Relaxed crystal structures

VMnGe (P-62m), relaxed in r2SCAN:
{"group": "P-62m", "cell": {"a": 6.913, "c": 3.133}, "sites": [["V", "3g", 0.6107, 0, 0.5], ["Mn", "3f", 0.2769, 0, 0], ["Ge", "2c", "1/3", "2/3", 0], ["Ge", "1b", 0, 0, 0.5]]}

Ti3Fe3Ge2Si (P-62m), relaxed in r2SCAN:
{"group": "P-62m", "cell": {"a": 6.505, "c": 3.361}, "sites": [["Ti", "3g", 0.5967, 0, 0.5], ["Fe", "3f", 0.2496, 0, 0], ["Ge", "2c", "1/3", "2/3", 0], ["Si", "1b", 0, 0, 0.5]]}

Sc3Co3Ge2Si (P-62m), relaxed in r2SCAN:
{"group": "P-62m", "cell": {"a": 6.6, "c": 3.642}, "sites": [["Sc", "3g", 0.5879, 0, 0.5], ["Co", "3f", 0.2369, 0, 0], ["Ge", "2c", "1/3", "2/3", 0], ["Si", "1b", 0, 0, 0.5]]}
